Relaxed structures from a DFT study of these cases:
- the reaction O-H* + Ru(cymene)(chd) → O-Ru(chd)(cymene·H)* (Ru(cymene)(chd) = (1,3-cyclohexadiene)(p-cymene)ruthenium) at a full inhibitor layer of (dimethylamino)trimethylsilane (bound by SiMe3(NMe2) + H* → SiC3H9* + C2H7N; 0.7 per nm²) on methylated amorphous SiO2 (a model of SiOCH), with 2.8 Si-CH3 and 1.4 OH per nm²
- the reaction O-H* + Ru(cymene)(chd) → O-Ru(cymene)(chd·H)* (Ru(cymene)(chd) = (1,3-cyclohexadiene)(p-cymene)ruthenium) at a full inhibitor layer of (dimethylamino)trimethylsilane (bound by SiMe3(NMe2) + H* → SiC3H9* + C2H7N; 0.7 per nm²) on methylated amorphous SiO2 (a model of SiOCH), with 2.8 Si-CH3 and 1.4 OH per nm²
- (1,3-cyclohexadiene)(p-cymene)ruthenium adsorbed on a full inhibitor layer of (dimethylamino)trimethylsilane (bound by SiMe3(NMe2) + H* → SiC3H9* + C2H7N; 0.7 per nm²) on methylated amorphous SiO2 (a model of SiOCH), with 2.8 Si-CH3 and 1.4 OH per nm²

They can include metastable forms and reference structures, such as a clean host or a free molecule. Learned potentials proposed many of the starting structures, and made any amorphous part.

A molecule (C16H22Ru), relaxed in r2SCAN+rVV10:
39
C16H22Ru
Ru -0.797 -0.36 0.146
C 2.776 1.285 -2.383
C 1.872 1.329 -1.146
C 2.698 1.485 0.125
C 0.968 0.119 -1.136
C 1.249 -1.044 -0.393
C 0.351 -2.151 -0.414
C -0.814 -2.15 -1.221
C -1.724 -3.339 -1.267
C -1.092 -0.983 -1.976
C -0.229 0.136 -1.917
H 3.437 0.416 -2.338
H 3.397 2.181 -2.439
H 2.191 1.215 -3.301
H 1.217 2.203 -1.233
H 3.465 0.711 0.199
H 3.21 2.448 0.125
H 2.065 1.427 1.013
H 2.116 -1.08 0.253
H 0.554 -3.007 0.22
H -2.756 -3.035 -1.441
H -1.683 -3.899 -0.332
H -1.434 -4.017 -2.075
H -1.996 -0.933 -2.572
H -0.491 1.042 -2.453
C -0.449 0.65 3.017
C -0.785 1.917 2.222
C -1.461 1.55 0.915
C -2.53 0.597 0.914
C -2.255 -0.574 1.678
C -0.96 -0.578 2.29
H -0.878 0.696 4.028
H 0.632 0.555 3.151
H -1.438 2.581 2.805
H 0.12 2.493 2.011
H -1.551 2.368 0.202
H -3.43 0.69 0.315
H -2.932 -1.422 1.689
H -0.637 -1.525 2.718

A slab (C23H50O56RuSi30), relaxed in r2SCAN+rVV10 with the first 34 atoms held:
160
Lattice="12.0481 0 0 -0.1842 12.0409 0 0 0 30" pbc="T T F"
H 6.495 8.504 6
H 1.397 2.37 6.221
H 5.891 4.253 6.189
H 11.44 11.547 6.236
O 0.269 11.591 6.618
O 0.771 2.226 6.933
O 8.161 3.645 7.092
H 10.633 4.226 7.212
Si 6.606 3.958 7.436
Si 6.571 8.685 7.449
Si 0.771 0.764 7.654
O 7.192 10.182 7.744
H 2.94 4.14 7.884
Si 9.444 3.98 8.027
O 5.941 2.668 8.148
O 7.549 7.546 8.092
O 5.076 8.57 8.086
O 2.237 0.405 8.21
O 6.488 5.182 8.481
O 9.145 0.083 8.704
O 11.695 0.874 8.784
O 9.067 5.368 8.81
O 3.884 10.753 8.875
O 9.703 2.679 8.951
Si 7.654 6.183 8.968
Si 7.948 10.878 9.001
Si 3.326 0.06 9.346
Si 10.2 1.178 9.301
Si 4.285 9.267 9.312
O 8.806 9.659 9.647
O 2.968 8.441 9.835
O 6.863 11.426 10.101
O 5.329 9.28 10.562
O 2.308 11.819 10.685
Si 3.02 4.298 9.331
O 3.02 5.893 9.467
O 4.474 1.163 9.663
Si 5.37 2.513 9.671
O 4.388 3.744 9.991
O 1.808 3.6 10.155
O 7.292 6.471 10.51
Si 2.854 7.023 10.579
O 6.538 2.624 10.814
O 10.329 1.086 10.902
Si 9.199 9.475 11.212
O 1.413 6.786 11.288
O 11.731 3.26 11.542
O 10.68 10.016 11.476
O 4.136 7.035 11.586
Si 1.302 3.313 11.669
O 9.013 7.961 11.717
Si 7.094 11.468 11.715
Si 10.472 2.33 11.927
O 9.046 3.155 11.869
Si 7.664 7.09 11.947
Si 4.969 8.404 11.92
Si 7.585 2.41 12.038
Si 2.002 0.292 12.132
O 7.944 0.845 12.057
O 8.173 10.346 12.096
O 1.968 1.926 12.218
O 0.311 11.828 12.323
O 6.408 7.972 12.52
O 1.692 4.569 12.65
Si 1.161 6.116 12.749
Si 11.434 10.599 12.778
O 5.866 11.281 12.751
O 3.98 9.253 12.872
O 7.974 5.945 13.015
O 11.7 6.128 13.342
O 0.284 9.353 13.279
O 2.727 11.613 13.266
O 10.768 1.812 13.414
O 7.087 2.748 13.545
H 9.234 3.906 13.729
O 1.934 7.163 13.743
O 10.402 11.228 13.875
Si 3.352 10.281 13.96
Si 1.13 8.47 14.341
Si 5.964 11.256 14.417
Si 10.339 0.691 14.497
O 9.182 4.298 14.611
Si 8.493 5.781 14.552
H 7.046 9.115 14.736
H 8.27 10.377 14.689
O 8.786 0.985 14.833
Si 7.401 1.858 14.915
Si 11.27 6.484 14.913
O 9.689 6.851 14.884
O 2.267 9.484 14.881
O 6.231 0.734 14.954
O 4.526 10.724 14.954
C 7.274 10.135 15.05
O 0.052 7.844 15.372
H 6.234 5.489 15.478
H 11.622 4.14 15.552
H 2.699 5.056 15.69
C 7.126 6.06 15.735
H 6.855 7.118 15.725
O 11.26 0.869 15.79
C 11.699 5.106 16.053
H 3.337 7.418 16.052
H 7.278 10.166 16.143
H 4.158 2.323 16.538
C 7.305 2.778 16.498
H 6.451 3.454 16.535
H 0.656 5.229 16.461
C 3.381 5.308 16.494
H 2.465 2.801 16.659
H 8.209 3.347 16.698
C 3.749 6.653 16.7
H 7.409 5.809 16.758
H 5.463 8.741 16.803
H 11.006 5.092 16.898
H 0.761 10.507 16.939
H 1.661 12.023 16.996
C 3.432 2.857 17.161
H 9.792 10.458 17.184
H 7.17 2.037 17.291
Si 11.475 0.377 17.359
C 3.842 4.285 17.367
H 3.101 9.281 17.445
C 0.837 11.468 17.452
C 4.649 7.043 17.729
H 8.9 11.878 17.747
C 5.1 8.489 17.808
C 9.847 11.338 17.833
H 0.521 7.185 17.936
H 4.267 10.481 18.002
H 3.36 2.329 18.113
H 0.349 2.543 18.088
C 3.945 9.442 18.114
H 10.644 2.516 18.285
C 11.553 1.92 18.394
C 4.776 4.65 18.376
H 7.115 8.09 18.548
H 1.11 11.262 18.491
Ru 2.953 5.895 18.636
C 5.15 6.003 18.561
H 0.321 4.794 18.765
C 1.044 6.907 18.849
C 6.249 8.713 18.783
H 6.569 9.756 18.75
H 9.937 10.981 18.862
H 5.153 3.894 19.055
H 3.599 9.286 19.138
C 0.942 5.536 19.254
H 5.807 6.249 19.385
H 11.678 1.688 19.455
H 1.345 8.939 19.453
H 5.941 8.499 19.81
C 1.071 7.987 19.915
C 1.835 5.176 20.3
H 0.062 8.125 20.326
H 1.934 4.15 20.637
C 2.67 6.252 20.744
C 2.064 7.614 21.022
H 2.868 8.353 21.087
H 3.494 5.978 21.401
H 1.574 7.612 22.005

A slab (C23H50O56RuSi30), relaxed in r2SCAN+rVV10 with the first 34 atoms held:
160
Lattice="12.0481 0 0 -0.1842 12.0409 0 0 0 30" pbc="T T F"
H 6.495 8.504 6
H 1.397 2.37 6.221
H 5.891 4.253 6.189
H 11.44 11.547 6.236
O 0.269 11.591 6.618
O 0.771 2.226 6.933
O 8.161 3.645 7.092
H 10.633 4.226 7.212
Si 6.606 3.958 7.436
Si 6.571 8.685 7.449
Si 0.771 0.764 7.654
O 7.192 10.182 7.744
H 2.94 4.14 7.884
Si 9.444 3.98 8.027
O 5.941 2.668 8.148
O 7.549 7.546 8.092
O 5.076 8.57 8.086
O 2.237 0.405 8.21
O 6.488 5.182 8.481
O 9.145 0.083 8.704
O 11.695 0.874 8.784
O 9.067 5.368 8.81
O 3.884 10.753 8.875
O 9.703 2.679 8.951
Si 7.654 6.183 8.968
Si 7.948 10.878 9.001
Si 3.326 0.06 9.346
Si 10.2 1.178 9.301
Si 4.285 9.267 9.312
O 8.806 9.659 9.647
O 2.968 8.441 9.835
O 6.863 11.426 10.101
O 5.329 9.28 10.562
O 2.308 11.819 10.685
Si 3.018 4.297 9.331
O 3.016 5.892 9.466
O 4.473 1.164 9.662
Si 5.369 2.514 9.67
O 4.386 3.745 9.99
O 1.807 3.597 10.156
O 7.297 6.468 10.513
Si 2.852 7.022 10.578
O 6.538 2.627 10.811
O 10.326 1.086 10.904
Si 9.202 9.476 11.212
O 1.409 6.785 11.284
O 11.73 3.256 11.543
O 10.684 10.013 11.479
O 4.136 7.032 11.583
Si 1.301 3.31 11.67
O 9.013 7.964 11.719
Si 7.093 11.469 11.714
Si 10.468 2.33 11.93
O 9.044 3.156 11.87
Si 4.968 8.403 11.918
Si 7.582 2.413 12.037
Si 7.665 7.092 11.95
Si 2.005 0.289 12.135
O 7.937 0.848 12.06
O 8.177 10.352 12.091
O 1.968 1.924 12.219
O 0.314 11.825 12.329
O 6.407 7.974 12.519
O 1.686 4.571 12.649
Si 1.154 6.117 12.746
O 5.86 11.276 12.742
Si 11.433 10.599 12.783
O 3.973 9.25 12.865
O 7.975 5.954 13.026
O 11.692 6.133 13.34
O 0.276 9.355 13.3
O 2.73 11.61 13.269
O 10.763 1.816 13.419
O 7.077 2.757 13.54
O 1.93 7.163 13.737
H 9.216 3.91 13.757
O 10.394 11.233 13.871
Si 3.355 10.274 13.961
Si 1.133 8.467 14.35
Si 5.966 11.257 14.407
Si 10.325 0.692 14.498
O 9.152 4.302 14.638
Si 8.477 5.792 14.57
H 8.273 10.371 14.578
O 8.772 0.991 14.827
H 7.048 9.128 14.807
O 6.214 0.739 14.934
Si 7.385 1.861 14.909
Si 11.27 6.477 14.916
O 9.688 6.846 14.905
O 2.274 9.478 14.886
C 7.305 10.166 15.027
O 4.536 10.708 14.951
O 0.061 7.83 15.383
H 11.628 4.125 15.525
H 6.205 5.512 15.456
H 4.069 3.054 15.683
C 7.092 6.082 15.736
H 6.817 7.139 15.724
O 11.234 0.862 15.8
H 2.729 5.896 15.795
H 2.383 3.417 16.035
C 11.708 5.085 16.037
H 7.389 10.277 16.109
H 0.667 5.203 16.444
C 7.279 2.776 16.494
C 3.372 3.317 16.486
H 6.45 3.483 16.51
H 8.198 3.312 16.723
C 3.385 5.852 16.656
H 7.351 5.826 16.765
H 11.019 5.062 16.884
H 3.416 8.004 16.897
H 0.368 10.252 16.893
H 1.521 11.59 16.932
H 3.352 2.483 17.189
C 3.787 4.588 17.165
H 5.624 9.25 17.162
H 7.093 2.038 17.279
C 3.796 7.059 17.274
H 9.484 10.67 17.318
Si 11.443 0.347 17.362
C 0.624 11.183 17.404
H 9.011 0.186 17.841
C 9.687 11.557 17.924
H 0.653 2.378 17.989
H 0.449 7.068 18.104
H 6.956 8.505 18.059
C 6.038 9.093 18.159
H 10.979 2.572 18.318
C 4.656 4.576 18.287
C 11.812 1.867 18.366
C 4.624 7.058 18.423
H 0.878 10.926 18.436
H 6.305 10.068 18.575
H 4.972 3.63 18.709
H 0.257 4.621 18.719
Ru 2.857 5.802 18.829
C 5.043 5.783 18.915
C 0.921 6.728 19.025
H 9.763 11.234 18.965
C 5.029 8.372 19.055
H 4.121 8.985 19.095
C 0.831 5.325 19.307
H 11.985 1.627 19.418
H 5.633 5.73 19.821
H 1.286 8.694 19.766
C 0.907 7.742 20.15
C 1.685 4.889 20.357
H 6.534 7.723 20.482
H 11.925 7.933 20.479
C 5.564 8.229 20.474
H 1.797 3.84 20.608
C 2.453 5.945 20.946
H 5.708 9.214 20.92
H 4.875 7.664 21.103
C 1.774 7.251 21.316
H 3.249 5.636 21.621
H 2.535 7.994 21.57
H 1.17 7.112 22.222

A slab (C23H50O56RuSi30), relaxed in r2SCAN+rVV10 with the first 34 atoms held:
160
Lattice="12.0481 0 0 -0.1842 12.0409 0 0 0 30" pbc="T T F"
H 6.495 8.504 6
H 1.397 2.37 6.221
H 5.891 4.253 6.189
H 11.44 11.547 6.236
O 0.269 11.591 6.618
O 0.771 2.226 6.933
O 8.161 3.645 7.092
H 10.633 4.226 7.212
Si 6.606 3.958 7.436
Si 6.571 8.685 7.449
Si 0.771 0.764 7.654
O 7.192 10.182 7.744
H 2.94 4.14 7.884
Si 9.444 3.98 8.027
O 5.941 2.668 8.148
O 7.549 7.546 8.092
O 5.076 8.57 8.086
O 2.237 0.405 8.21
O 6.488 5.182 8.481
O 9.145 0.083 8.704
O 11.695 0.874 8.784
O 9.067 5.368 8.81
O 3.884 10.753 8.875
O 9.703 2.679 8.951
Si 7.654 6.183 8.968
Si 7.948 10.878 9.001
Si 3.326 0.06 9.346
Si 10.2 1.178 9.301
Si 4.285 9.267 9.312
O 8.806 9.659 9.647
O 2.968 8.441 9.835
O 6.863 11.426 10.101
O 5.329 9.28 10.562
O 2.308 11.819 10.685
Si 3.02 4.299 9.33
O 3.023 5.894 9.467
O 4.474 1.163 9.662
Si 5.37 2.513 9.672
O 4.386 3.744 9.991
O 1.804 3.605 10.151
O 7.297 6.468 10.512
Si 2.849 7.023 10.578
O 6.534 2.625 10.819
O 10.325 1.085 10.902
Si 9.197 9.477 11.213
O 1.403 6.786 11.278
O 11.729 3.259 11.537
O 10.677 10.021 11.475
O 4.128 7.036 11.59
Si 1.299 3.317 11.664
O 9.013 7.963 11.72
Si 7.094 11.47 11.716
Si 10.468 2.332 11.923
O 9.044 3.158 11.859
Si 4.968 8.403 11.919
Si 7.585 2.413 12.041
Si 7.667 7.087 11.951
Si 1.997 0.3 12.127
O 7.94 0.847 12.063
O 8.172 10.348 12.097
O 1.971 1.934 12.212
O 0.302 11.849 12.312
O 6.406 7.965 12.519
O 1.684 4.575 12.646
Si 1.148 6.12 12.742
O 5.865 11.279 12.749
Si 11.433 10.615 12.77
O 3.979 9.257 12.868
O 7.984 5.944 13.02
O 11.692 6.124 13.349
O 0.302 9.38 13.263
O 2.717 11.618 13.261
O 10.757 1.82 13.412
O 7.099 2.755 13.552
H 9.262 3.897 13.74
O 1.921 7.177 13.725
Si 3.349 10.289 13.95
O 10.404 11.235 13.874
Si 1.131 8.488 14.331
Si 5.964 11.259 14.415
Si 10.345 0.697 14.502
O 9.213 4.299 14.617
Si 8.502 5.772 14.558
H 7.022 9.108 14.746
H 8.262 10.359 14.737
O 8.794 0.99 14.85
O 6.237 0.736 14.945
Si 7.406 1.86 14.921
Si 11.272 6.498 14.918
O 9.688 6.848 14.902
O 2.273 9.489 14.88
O 4.519 10.736 14.945
C 7.252 10.125 15.067
O 0.033 7.878 15.348
H 6.253 5.428 15.461
H 3.243 6.491 15.51
H 11.681 4.178 15.64
C 7.121 6.031 15.728
H 6.811 7.077 15.692
O 11.277 0.883 15.78
H 2.523 4.151 15.803
H 4.055 3.339 16.093
C 11.757 5.166 16.095
H 7.221 10.155 16.16
C 7.298 2.774 16.508
H 0.727 5.332 16.454
C 3.767 6.435 16.457
H 4.203 8.543 16.477
H 1.698 11.306 16.496
H 6.418 3.415 16.565
C 3.271 3.94 16.567
H 2.072 1.008 16.71
H 8.184 3.373 16.702
H 7.39 5.809 16.761
H 10.975 10.002 16.783
H 11.1 5.178 16.969
C 4.337 7.608 17.005
C 1.607 0.112 17.129
C 3.841 5.2 17.146
Si 11.81 0.31 17.242
H 7.204 2.02 17.296
H 2.813 3.324 17.342
H 4.816 10.27 17.393
C 10.782 10.725 17.581
H 0.359 7.411 17.703
H 9.699 10.852 17.663
H 1.861 11.977 18.115
C 5.077 7.585 18.23
H 6.737 8.873 18.185
H 11.842 2.552 18.27
C 4.518 5.184 18.392
H 1.806 9.34 18.362
C 11.359 1.599 18.506
H 10.28 1.77 18.525
Ru 3.006 6.781 18.546
C 5.018 10.117 18.452
H 11.139 10.279 18.513
C 0.964 7.387 18.601
C 5.786 8.827 18.74
H 5.593 10.975 18.806
C 5.151 6.349 18.908
H 4.545 4.266 18.969
C 1.764 8.489 19.039
H 4.06 10.104 18.976
H 0.664 5.266 19.108
C 1.134 6.206 19.379
H 11.671 1.305 19.511
H 5.64 6.287 19.87
C 6.124 8.752 20.227
C 2.079 6.347 20.446
H 6.827 7.952 20.457
C 1.821 8.835 20.514
H 6.579 9.689 20.551
H 2.624 9.557 20.691
H 5.215 8.594 20.813
H 0.891 9.338 20.815
H 2.382 5.427 20.942
C 2.046 7.566 21.346
H 2.991 7.627 21.892
H 1.262 7.452 22.107

A slab (C7H28O56Si30), relaxed in r2SCAN+rVV10 with the first 34 atoms held:
121
Lattice="12.0481 0 0 -0.1842 12.0409 0 0 0 27.5" pbc="T T F"
H 6.495 8.504 6
H 1.397 2.37 6.221
H 5.891 4.253 6.189
H 11.44 11.547 6.235
O 0.269 11.591 6.618
O 0.771 2.226 6.933
O 8.161 3.645 7.092
H 10.633 4.226 7.212
Si 6.606 3.958 7.436
Si 6.571 8.685 7.449
Si 0.771 0.764 7.654
O 7.192 10.182 7.743
H 2.94 4.14 7.884
Si 9.444 3.98 8.027
O 5.941 2.668 8.148
O 7.549 7.546 8.092
O 5.076 8.57 8.086
O 2.237 0.405 8.21
O 6.488 5.182 8.481
O 9.145 0.083 8.704
O 11.695 0.874 8.784
O 9.067 5.368 8.81
O 3.884 10.753 8.875
O 9.703 2.679 8.951
Si 7.654 6.183 8.968
Si 7.948 10.878 9
Si 3.326 0.06 9.347
Si 10.2 1.178 9.301
Si 4.285 9.267 9.312
O 8.806 9.659 9.647
O 2.968 8.441 9.835
O 6.863 11.426 10.101
O 5.329 9.28 10.562
O 2.308 11.819 10.685
Si 3.018 4.298 9.331
O 3.013 5.893 9.47
O 4.473 1.164 9.662
Si 5.368 2.514 9.67
O 4.386 3.746 9.99
O 1.805 3.598 10.15
O 7.305 6.462 10.516
Si 2.848 7.024 10.581
O 6.535 2.623 10.813
O 10.325 1.088 10.903
Si 9.202 9.48 11.212
O 1.405 6.793 11.289
O 11.725 3.266 11.533
O 10.68 10.026 11.476
O 4.132 7.034 11.585
Si 1.297 3.316 11.664
O 9.019 7.966 11.719
Si 7.094 11.466 11.715
Si 10.468 2.337 11.923
O 9.039 3.157 11.87
Si 4.967 8.402 11.918
Si 7.58 2.409 12.038
Si 7.674 7.091 11.951
Si 2.004 0.295 12.132
O 7.939 0.844 12.064
O 8.174 10.347 12.097
O 1.962 1.929 12.213
O 0.315 11.829 12.331
O 6.407 7.963 12.516
O 1.683 4.575 12.643
O 5.864 11.272 12.745
Si 1.155 6.122 12.752
Si 11.431 10.605 12.782
O 3.978 9.252 12.869
O 8.004 5.965 13.036
O 0.267 9.353 13.291
O 2.735 11.619 13.261
O 10.769 1.824 13.41
O 11.696 6.129 13.36
O 7.079 2.751 13.544
H 9.214 3.889 13.75
O 1.929 7.17 13.742
O 10.395 11.24 13.873
Si 3.353 10.283 13.957
Si 1.133 8.478 14.346
Si 5.965 11.242 14.411
Si 10.34 0.704 14.494
O 9.17 4.282 14.631
Si 8.502 5.775 14.577
H 7.095 9.115 14.627
O 8.792 1.011 14.844
H 8.278 10.407 14.773
O 6.242 0.718 14.944
Si 7.392 1.857 14.912
Si 11.301 6.481 14.94
O 2.263 9.498 14.879
O 9.71 6.811 14.963
C 7.267 10.11 15.04
O 4.528 10.718 14.951
H 6.238 5.449 15.444
O 0.063 7.854 15.389
H 11.449 4.16 15.737
C 7.098 6.057 15.726
H 6.798 7.106 15.673
O 11.265 0.879 15.785
H 0.878 5.079 16.091
C 11.834 5.125 16.063
H 7.19 10.05 16.128
C 7.249 2.767 16.499
H 6.328 3.349 16.545
H 8.095 3.421 16.692
H 7.358 5.839 16.763
H 0.862 10.651 16.955
H 11.487 5.31 17.082
H 9.876 10.383 17.111
H 1.833 0.174 17.151
H 7.197 2.014 17.29
Si 11.427 0.39 17.359
C 0.839 11.583 17.523
H 8.875 11.749 17.613
C 9.844 11.265 17.756
H 0.093 2.621 18.14
H 10.392 2.438 18.278
C 11.346 1.923 18.412
H 1.057 11.341 18.566
H 9.895 10.92 18.791
H 11.455 1.686 19.472

A slab (C23H50O56RuSi30), relaxed in r2SCAN+rVV10 with the first 34 atoms held:
160
Lattice="12.0481 0 0 -0.1842 12.0409 0 0 0 30" pbc="T T F"
H 6.495 8.504 6
H 1.397 2.37 6.221
H 5.891 4.253 6.189
H 11.44 11.547 6.235
O 0.269 11.591 6.618
O 0.771 2.226 6.933
O 8.161 3.645 7.092
H 10.633 4.226 7.212
Si 6.606 3.958 7.436
Si 6.571 8.685 7.449
Si 0.771 0.764 7.654
O 7.192 10.182 7.744
H 2.94 4.14 7.884
Si 9.444 3.98 8.027
O 5.941 2.668 8.148
O 7.549 7.546 8.092
O 5.076 8.57 8.086
O 2.237 0.405 8.21
O 6.488 5.182 8.481
O 9.145 0.083 8.704
O 11.695 0.874 8.784
O 9.067 5.368 8.81
O 3.884 10.753 8.875
O 9.703 2.679 8.951
Si 7.654 6.183 8.968
Si 7.948 10.878 9.001
Si 3.326 0.06 9.346
Si 10.2 1.178 9.301
Si 4.285 9.267 9.312
O 8.806 9.659 9.647
O 2.968 8.441 9.835
O 6.863 11.426 10.101
O 5.329 9.28 10.562
O 2.308 11.819 10.685
Si 3.026 4.286 9.322
O 3.049 5.883 9.452
O 4.473 1.16 9.662
Si 5.367 2.511 9.662
O 4.385 3.738 9.997
O 1.81 3.56 10.115
O 7.326 6.363 10.557
Si 2.859 7.015 10.553
O 6.546 2.635 10.771
O 10.371 1.102 10.901
O 1.399 6.762 11.216
Si 9.183 9.463 11.207
O 10.659 9.996 11.518
Si 1.327 3.293 11.64
O 11.759 3.283 11.557
O 4.12 7.042 11.588
O 9.008 7.93 11.615
O 9.066 3.197 11.72
Si 7.103 11.49 11.73
Si 10.468 2.379 11.903
Si 4.988 8.394 11.915
O 7.969 0.873 11.996
Si 7.637 2.449 11.952
Si 7.707 7.033 11.987
Si 1.967 0.269 12.119
O 8.154 10.335 12.097
O 1.954 1.9 12.214
O 0.288 11.789 12.331
O 6.419 7.932 12.496
O 1.8 4.554 12.579
Si 1.199 6.075 12.672
Si 11.396 10.585 12.824
O 5.921 11.338 12.84
O 4.043 9.257 12.91
O 8.099 6.1 13.239
O 2.678 11.569 13.241
O 11.753 5.99 13.286
O 10.698 1.863 13.408
O 7.151 2.826 13.444
H 4.382 5.142 13.424
O 0.19 9.324 13.394
O 1.945 7.155 13.649
H 10.063 8.287 13.822
O 10.39 11.268 13.908
H 6.022 5.008 14.05
H 8.504 9.062 14.023
Si 3.315 10.262 13.955
C 4.972 4.828 14.288
Si 1.1 8.379 14.349
H 4.827 3.758 14.437
Si 10.25 0.73 14.47
C 9.205 8.38 14.488
Si 5.868 11.427 14.506
H 5.016 7.508 14.552
O 8.67 0.94 14.726
Si 7.386 1.958 14.82
Si 8.558 6.665 14.762
O 6.106 0.953 14.94
Si 11.522 6.085 14.931
O 2.237 9.428 14.863
O 4.413 10.849 14.966
O 9.955 5.866 15.196
H 8.082 10.612 15.344
C 4.62 7.042 15.443
O 0.096 7.588 15.365
H 9.562 8.832 15.413
H 6.829 9.357 15.434
H 0.066 3.793 15.537
C 4.577 5.608 15.492
C 7.029 10.427 15.517
H 2.029 0.387 15.588
H 1.495 4.846 15.622
O 11.049 0.985 15.831
C 0.423 4.785 15.827
O 7.462 6.431 15.856
H 8.557 3.586 16.141
H 1.885 1.981 16.326
C 7.604 3.063 16.254
H 6.836 3.831 16.348
H 4.199 8.913 16.413
C 1.764 0.91 16.51
C 4.193 7.838 16.509
H 11.875 10.15 16.471
H 6.798 10.714 16.55
C 4.24 4.995 16.698
H 4.243 3.913 16.775
H 0.281 4.897 16.905
Si 0.022 0.526 17.039
H 8.578 8.217 17.09
H 7.646 2.483 17.179
Ru 5.869 6.552 17.206
H 2.493 0.616 17.271
H 8.774 5.332 17.358
C 11.648 10.747 17.358
H 10.614 10.529 17.639
C 3.853 7.226 17.744
C 3.974 5.802 17.84
H 2.889 9.902 17.888
H 1.259 7.935 18.052
C 8.425 8.112 18.162
H 0.246 10.394 18.166
H 11.677 2.598 18.319
H 10.265 6.982 18.32
C 8.609 5.585 18.404
C 11.6 1.53 18.535
C 6.956 7.949 18.48
H 8.775 9.045 18.62
H 4.483 9.813 18.642
C 7.134 5.583 18.743
C 9.243 6.942 18.712
H 6.41 8.869 18.669
H 10.569 1.326 18.837
H 3.776 5.327 18.797
C 3.437 9.524 18.755
C 3.263 8.014 18.891
H 9.099 4.808 19.002
C 1.768 7.67 18.982
H 6.723 4.649 19.12
H 1.61 6.605 19.158
C 6.525 6.786 19.187
H 0.2 1.311 19.387
H 3.04 10.024 19.641
H 9.309 7.055 19.8
H 3.743 7.684 19.82
H 1.297 8.224 19.798
H 5.702 6.796 19.894

A slab (C23H50O56RuSi30), relaxed in r2SCAN+rVV10 with the first 34 atoms held:
160
Lattice="12.0481 0 0 -0.1842 12.0409 0 0 0 30" pbc="T T F"
H 6.495 8.504 6
H 1.397 2.37 6.221
H 5.891 4.253 6.189
H 11.44 11.547 6.235
O 0.269 11.591 6.618
O 0.771 2.226 6.933
O 8.161 3.645 7.092
H 10.633 4.226 7.212
Si 6.606 3.958 7.436
Si 6.571 8.685 7.449
Si 0.771 0.764 7.654
O 7.192 10.182 7.744
H 2.94 4.14 7.884
Si 9.444 3.98 8.027
O 5.941 2.668 8.148
O 7.549 7.546 8.092
O 5.076 8.57 8.086
O 2.237 0.405 8.21
O 6.488 5.182 8.481
O 9.145 0.083 8.704
O 11.695 0.874 8.784
O 9.067 5.368 8.81
O 3.884 10.753 8.875
O 9.703 2.679 8.951
Si 7.654 6.183 8.968
Si 7.948 10.878 9.001
Si 3.326 0.06 9.346
Si 10.2 1.178 9.301
Si 4.285 9.267 9.312
O 8.806 9.659 9.647
O 2.968 8.441 9.835
O 6.863 11.426 10.101
O 5.329 9.28 10.562
O 2.308 11.819 10.685
Si 3.029 4.283 9.32
O 3.053 5.88 9.439
O 4.473 1.16 9.662
Si 5.366 2.51 9.66
O 4.388 3.739 9.996
O 1.817 3.548 10.111
Si 2.867 7.01 10.544
O 7.331 6.37 10.552
O 6.552 2.634 10.761
O 10.351 1.099 10.905
O 1.403 6.757 11.197
Si 9.167 9.475 11.217
O 11.762 3.271 11.54
O 10.643 10 11.545
Si 1.331 3.281 11.635
O 4.127 7.033 11.577
O 9.002 7.945 11.64
O 9.063 3.2 11.719
Si 7.084 11.507 11.72
Si 10.465 2.383 11.898
Si 4.992 8.383 11.916
O 7.934 0.89 12.047
Si 7.624 2.475 11.961
Si 7.709 7.027 11.985
Si 1.96 0.254 12.124
O 8.13 10.349 12.102
O 1.951 1.887 12.217
O 0.272 11.793 12.341
O 6.422 7.918 12.504
O 1.796 4.548 12.568
Si 1.2 6.07 12.65
O 5.844 11.354 12.76
O 4.053 9.229 12.928
Si 11.367 10.606 12.85
O 8.124 6.066 13.207
O 2.652 11.524 13.243
O 11.749 5.979 13.254
O 10.7 1.889 13.412
O 7.128 2.912 13.438
O 0.149 9.356 13.468
O 1.923 7.162 13.63
O 10.325 11.306 13.898
H 10.071 8.312 13.975
Si 3.311 10.231 13.966
H 8.449 8.963 14.051
Si 1.084 8.372 14.362
Si 5.819 11.477 14.417
Si 10.215 0.774 14.471
C 9.156 8.323 14.564
Si 8.583 6.573 14.734
O 6.049 1 14.834
O 8.651 1.062 14.764
Si 7.318 2.025 14.806
H 5.057 7.381 14.833
Si 11.545 6.037 14.9
O 2.253 9.383 14.88
H 8.1 10.656 14.972
O 4.413 10.855 14.955
O 9.983 5.791 15.176
C 7.089 10.546 15.342
H 0.158 3.74 15.436
H 5.343 4.928 15.438
O 0.089 7.544 15.363
H 6.833 9.487 15.402
H 9.392 8.769 15.532
H 1.544 4.836 15.593
O 11.058 0.97 15.825
C 0.47 4.734 15.767
O 7.492 6.233 15.817
C 4.725 6.998 15.789
H 7.472 4.127 16.11
C 4.834 5.603 16.113
C 7.354 3.059 16.317
H 7.055 10.962 16.352
H 11.502 10.045 16.532
H 0.993 10.907 16.629
H 4.359 8.88 16.723
H 0.294 4.799 16.844
H 8.189 2.738 16.942
H 6.435 2.916 16.889
C 4.295 7.807 16.872
C 0.031 10.761 17.125
H 2.218 7.469 17.23
Si 11.332 0.318 17.314
Ru 6.162 6.811 17.308
H 7.903 9.207 17.347
C 4.533 5.263 17.441
H 9.408 7.236 17.463
H 8.978 11.226 17.619
H 1.22 1.786 17.755
H 4.833 4.272 17.773
H 9.314 4.745 17.757
C 3.167 7.337 17.767
H 2.468 5.279 17.967
C 7.668 8.357 17.975
H 5.735 10.282 17.952
H 9.046 0.863 18.149
H 0.224 10.297 18.096
C 9.509 12.024 18.143
C 3.367 5.873 18.177
C 0.267 1.59 18.251
H 11.766 2.534 18.29
C 8.801 7.451 18.348
H 3.099 7.978 18.65
C 9.186 4.971 18.827
H 11.037 6.152 18.812
C 6.503 8.441 18.755
C 8.263 6.156 18.885
C 5.703 9.699 18.871
H 7.702 3.402 19.144
H 9.485 7.919 19.075
H 4.661 9.502 19.124
H 9.648 11.7 19.178
H 0.474 1.275 19.276
H 11.235 4.481 19.336
H 3.533 5.789 19.254
H 9.37 2.908 19.421
C 10.571 5.346 19.379
C 7.005 6.113 19.424
C 6.099 7.239 19.407
C 8.663 3.731 19.54
H 6.133 10.315 19.667
H 6.631 5.186 19.84
H 5.198 7.214 20.006
H 10.498 5.659 20.424
H 8.55 3.918 20.611
